Relaxed structures: Pm-3m KTaO3(110) on F-43m HoNiSb(110)

4 cells of KTaO3(110) on 3 of HoNiSb(110), with [001] along [1-1-2]; the film is strained by −3.5% and −3.5% in the plane and +2.4% along its normal. The learned potential PET-MAD placed the film on the substrate, for up to three pairs of terminations. DFT then relaxed up to 6 Å on each side of the interface, with the rest of the substrate held and the rest of the film rigid, and the same atoms of each slab alone.

The interface (30 Ho, 28 K, 30 Ni, 84 O, 30 Sb and 28 Ta atoms), relaxed in r2SCAN+rVV10:
230
Lattice="4.4356 6.2729 0 -8.8712 6.2729 0 0 0 56" pbc="T T F"
Ho -2.221 3.187 7.024
Ho 2.215 3.186 7.024
Sb -6.654 6.335 6.967
Sb -2.218 6.335 6.967
Sb 2.218 6.336 6.967
Ho -2.221 9.46 7.024
Ni -0.004 1.501 7.219
Ni -4.439 7.774 7.219
Ni -0.004 7.774 7.219
Sb -4.438 3.149 9.263
Sb -0.002 3.149 9.263
Ni -2.218 4.68 9.282
Ni 2.217 4.68 9.282
Ho -4.435 6.272 9.287
Ho 0 6.272 9.287
Ho 4.436 6.272 9.287
Sb -4.438 9.422 9.263
Ni -2.218 10.953 9.282
Ni 0 1.568 11.522
Ho -2.218 3.136 11.522
Ho 2.218 3.136 11.522
Sb -6.653 6.273 11.522
Sb -2.218 6.273 11.522
Sb 2.218 6.273 11.522
Ni -4.436 7.841 11.522
Ni 0 7.841 11.522
Ho -2.218 9.409 11.522
Ho 0 0 13.74
Sb -4.436 3.136 13.74
Sb 0 3.136 13.74
Ni -6.653 4.705 13.74
Ni -2.218 4.705 13.74
Ni 2.218 4.705 13.74
Ho -4.436 6.273 13.74
Ho 0 6.273 13.74
Sb -4.436 9.409 13.74
Ni 0 1.568 15.958
Ho -2.218 3.136 15.958
Ho 2.218 3.137 15.958
Sb -6.653 6.273 15.958
Sb -2.218 6.273 15.958
Sb 2.218 6.273 15.958
Ni -4.436 7.841 15.958
Ni 0 7.841 15.958
Ho -2.218 9.409 15.958
Ho 0 0 18.176
Sb -4.436 3.136 18.176
Sb 0 3.136 18.176
Ni -6.653 4.705 18.176
Ni -2.218 4.705 18.176
Ni 2.218 4.705 18.176
Ho -4.436 6.273 18.176
Ho 0 6.273 18.176
Sb -4.436 9.409 18.176
Ni 0 1.568 20.393
Ho -2.218 3.136 20.393
Ho 2.218 3.137 20.393
Sb -6.653 6.273 20.393
Sb -2.218 6.273 20.393
Sb 2.218 6.273 20.393
Ni -4.436 7.841 20.393
Ni 0 7.841 20.393
Ho -2.218 9.409 20.393
Sb 0.033 3.125 22.607
Ni -6.661 4.71 22.611
Ni -2.234 4.73 22.567
Ni 2.216 4.683 22.644
Ho -4.461 6.287 22.624
Ho -0.004 6.261 22.609
Sb -4.469 9.407 22.645
Sb -0.027 9.413 22.58
Ho -4.435 12.535 22.633
Ho -2.219 3.091 24.699
Ni 0.002 1.533 24.831
Sb -2.273 6.314 24.801
Sb 2.188 6.252 24.849
Ni -0.012 7.814 24.77
Ho -2.241 9.424 24.832
Sb -6.626 6.284 24.894
Ni -4.462 7.835 24.895
Ho 2.196 3.149 24.984
Ni -2.259 4.607 26.71
Sb -4.382 3.216 26.929
Ni -6.613 4.675 26.948
Sb -0.18 3.12 27.026
Ho -0.15 6.327 27.089
Ho -4.427 12.527 27.073
Sb -4.369 9.417 27.21
Ho -4.367 6.281 27.271
Ni 2.265 4.54 27.454
O -5.853 5.42 28.695
O 1.125 5.621 28.673
O -1.365 7.079 28.749
O -8.044 6.966 28.913
O -3.672 6.309 29.69
K -1.403 4.681 29.995
K -5.835 7.955 30.03
K 0.898 7.966 30.058
O 0.888 3.219 30.171
Ta -4.882 4.831 30.216
Ta 1.9 4.859 30.245
Ta -2.384 7.767 30.159
O -1.428 9.436 30.191
K -3.616 10.967 30.166
Ta -0.096 1.57 30.255
O 3.064 6.399 30.267
O -1.408 2.487 31.527
O -3.571 4.06 31.485
O -3.685 8.574 31.519
O -5.814 5.643 31.592
O 0.751 5.575 31.554
O -1.496 7.001 31.589
O -5.78 10.256 31.553
O -8.042 7.184 31.734
O 0.77 7.925 32.918
Ta -2.487 3.192 33.003
Ta -4.692 9.437 33.018
O -3.553 11.009 32.967
K 0.84 3.218 33.082
O -1.39 4.769 33.076
K -3.612 6.318 33.104
Ta -0.283 6.327 33.119
K 3.047 6.329 33.067
O -5.837 7.896 33.089
K -1.39 9.453 33.053
Ta -6.937 6.332 33.162
O -1.398 2.381 34.446
O -3.628 3.97 34.459
O -5.827 5.535 34.511
O 0.843 5.569 34.478
O -8.046 7.08 34.53
O -1.377 7.127 34.491
O -3.583 8.68 34.467
O -5.812 10.264 34.465
Ta -0.276 1.621 35.954
O 0.833 3.189 35.954
Ta -4.711 4.757 35.954
K -1.386 4.757 35.954
Ta 1.942 4.757 35.954
O -3.603 6.326 35.954
O 3.051 6.326 35.954
K -5.821 7.894 35.954
Ta -2.493 7.894 35.954
K 0.832 7.894 35.954
O -1.385 9.462 35.954
K -3.604 11.03 35.954
O -1.386 2.405 37.395
O -3.604 3.973 37.399
O -5.822 5.541 37.395
O 0.832 5.541 37.395
O -8.04 7.11 37.399
O -1.386 7.11 37.399
O -3.604 8.678 37.395
O -5.822 10.246 37.399
Ta -2.493 3.189 38.839
K 0.832 3.189 38.838
O -1.385 4.758 38.838
Ta -6.929 6.325 38.839
K -3.604 6.325 38.838
Ta -0.276 6.325 38.839
K 3.05 6.325 38.838
O -5.82 7.894 38.838
O 0.833 7.894 38.838
Ta -4.711 9.462 38.839
K -1.386 9.462 38.838
O -3.603 11.03 38.838
O -1.386 2.405 40.283
O -3.604 3.973 40.279
O -5.822 5.541 40.283
O 0.832 5.541 40.283
O -8.04 7.109 40.279
O -1.386 7.109 40.279
O -3.604 8.678 40.283
O -5.822 10.246 40.279
Ta -0.276 1.621 41.723
O 0.833 3.189 41.723
Ta -4.711 4.757 41.723
K -1.386 4.757 41.723
Ta 1.942 4.757 41.723
O -3.603 6.326 41.723
O 3.051 6.326 41.723
K -5.821 7.894 41.723
Ta -2.493 7.894 41.723
K 0.832 7.894 41.723
O -1.385 9.462 41.723
K -3.604 11.03 41.723
O -1.386 2.405 43.164
O -3.604 3.973 43.168
O -5.822 5.541 43.164
O 0.832 5.541 43.164
O -8.04 7.11 43.168
O -1.386 7.11 43.168
O -3.604 8.678 43.164
O -5.822 10.246 43.168
Ta -2.544 3.225 44.612
K 0.829 3.192 44.58
O -1.334 4.721 44.556
K -3.607 6.328 44.58
K 3.047 6.328 44.58
Ta -6.98 6.362 44.612
Ta -0.326 6.362 44.612
O -5.769 7.857 44.556
O 0.884 7.857 44.556
Ta -4.762 9.498 44.612
K -1.389 9.465 44.58
O -3.552 10.993 44.556
O -1.347 2.377 46.041
O -5.782 5.513 46.041
O 0.871 5.513 46.041
O -3.564 8.649 46.041
O -3.517 3.91 46.094
O -7.952 7.046 46.094
O -1.299 7.046 46.094
O -5.735 10.183 46.094
Ta -0.359 1.681 47.409
Ta -4.795 4.818 47.409
Ta 1.858 4.818 47.409
Ta -2.577 7.954 47.409
O 1.107 2.995 47.605
O -3.329 6.131 47.605
O 3.325 6.131 47.605
O -1.111 9.268 47.605
K -1.371 4.747 48.752
K -5.807 7.884 48.752
K 0.847 7.884 48.752
K -3.589 11.02 48.752
O -1.162 2.246 48.948
O -5.598 5.383 48.948
O 1.056 5.383 48.948
O -3.38 8.519 48.948

The strained slab of Pm-3m KTaO3(110) alone (28 K, 84 O and 28 Ta atoms), relaxed in r2SCAN+rVV10:
140
Lattice="4.4356 6.2729 0 -8.8712 6.2729 0 0 0 33.6" pbc="T T F"
K -3.601 11.005 6.483
K -1.344 4.706 6.556
O -1.337 2.222 6.944
O 0.998 5.532 6.945
O -5.699 5.528 6.956
O -3.565 8.534 6.951
O 1.013 3.041 8.125
O -3.249 6.052 8.143
K -5.804 7.862 8.11
K 0.855 7.858 8.126
O -1.195 9.306 8.124
O 3.427 6.037 8.168
Ta -0.39 1.655 8.377
Ta -4.816 4.828 8.371
Ta 1.85 4.826 8.377
Ta -2.615 7.938 8.371
O -3.573 3.841 9.728
O -7.911 7.108 9.732
O -1.271 7.095 9.727
O -5.798 10.099 9.733
O -1.389 2.27 9.787
O -5.716 5.555 9.792
O 0.939 5.561 9.788
O -3.603 8.546 9.789
Ta -2.553 3.208 11.204
K 0.817 3.178 11.221
O -1.335 4.7 11.179
Ta -6.986 6.345 11.207
K -3.599 6.301 11.24
Ta -0.335 6.346 11.204
K 3.053 6.302 11.245
Ta -4.77 9.479 11.207
K -1.401 9.451 11.218
O -3.559 10.977 11.177
O -5.768 7.834 11.289
O 0.878 7.84 11.278
O -3.603 3.969 12.638
O -8.055 7.082 12.64
O -1.402 7.081 12.638
O -5.821 10.24 12.64
O -1.373 2.391 12.651
O -5.827 5.501 12.653
O 0.829 5.505 12.651
O -3.587 8.667 12.652
Ta -0.308 1.621 14.094
O 0.8 3.19 14.093
Ta -4.744 4.758 14.094
K -1.418 4.757 14.093
Ta 1.91 4.758 14.094
O -3.635 6.326 14.093
O 3.018 6.326 14.093
K -5.854 7.894 14.093
Ta -2.526 7.894 14.094
K 0.799 7.894 14.093
O -1.417 9.463 14.093
K -3.636 11.03 14.093
O -1.419 2.405 15.535
O -3.636 3.973 15.538
O -5.854 5.541 15.535
O 0.799 5.541 15.535
O -8.072 7.11 15.538
O -1.419 7.11 15.538
O -3.636 8.678 15.535
O -5.854 10.246 15.538
Ta -2.526 3.189 16.978
K 0.799 3.189 16.978
O -1.417 4.758 16.978
Ta -6.962 6.326 16.978
K -3.636 6.326 16.978
Ta -0.308 6.326 16.978
K 3.017 6.326 16.978
O -5.853 7.894 16.978
O 0.8 7.894 16.978
Ta -4.744 9.462 16.978
K -1.418 9.462 16.978
O -3.635 11.031 16.978
O -1.419 2.405 18.423
O -3.636 3.973 18.419
O -5.854 5.542 18.423
O 0.799 5.542 18.423
O -8.072 7.11 18.419
O -1.419 7.11 18.419
O -3.637 8.678 18.423
O -5.854 10.246 18.419
Ta -0.308 1.621 19.863
O 0.8 3.19 19.862
Ta -4.744 4.758 19.863
K -1.418 4.757 19.863
Ta 1.91 4.758 19.863
O -3.635 6.326 19.862
O 3.018 6.326 19.862
K -5.854 7.894 19.863
Ta -2.526 7.894 19.863
K 0.799 7.894 19.863
O -1.417 9.463 19.862
K -3.636 11.03 19.863
O -1.419 2.405 21.304
O -3.636 3.973 21.307
O -5.854 5.541 21.304
O 0.799 5.541 21.304
O -8.072 7.11 21.307
O -1.419 7.11 21.307
O -3.636 8.678 21.304
O -5.854 10.246 21.307
K 0.796 3.192 22.72
O -1.366 4.721 22.696
K -3.639 6.328 22.72
K 3.014 6.328 22.72
O -5.802 7.857 22.696
O 0.852 7.857 22.696
K -1.422 9.465 22.72
O -3.584 10.994 22.696
Ta -2.577 3.225 22.752
Ta -7.013 6.362 22.752
Ta -0.359 6.362 22.752
Ta -4.795 9.498 22.752
O -1.379 2.377 24.181
O -3.549 3.91 24.234
O -5.815 5.513 24.181
O 0.839 5.513 24.181
O -7.985 7.046 24.234
O -1.332 7.046 24.234
O -3.597 8.65 24.181
O -5.767 10.183 24.234
Ta -0.392 1.682 25.548
Ta -4.828 4.818 25.548
Ta 1.826 4.818 25.548
Ta -2.61 7.955 25.548
O 1.074 2.995 25.744
O -3.361 6.131 25.744
O 3.292 6.131 25.744
O -1.143 9.268 25.744
K -1.404 4.748 26.892
K -5.839 7.884 26.892
K 0.814 7.884 26.892
K -3.621 11.021 26.892
O -1.195 2.247 27.088
O -5.63 5.383 27.088
O 1.023 5.383 27.088
O -3.413 8.52 27.088
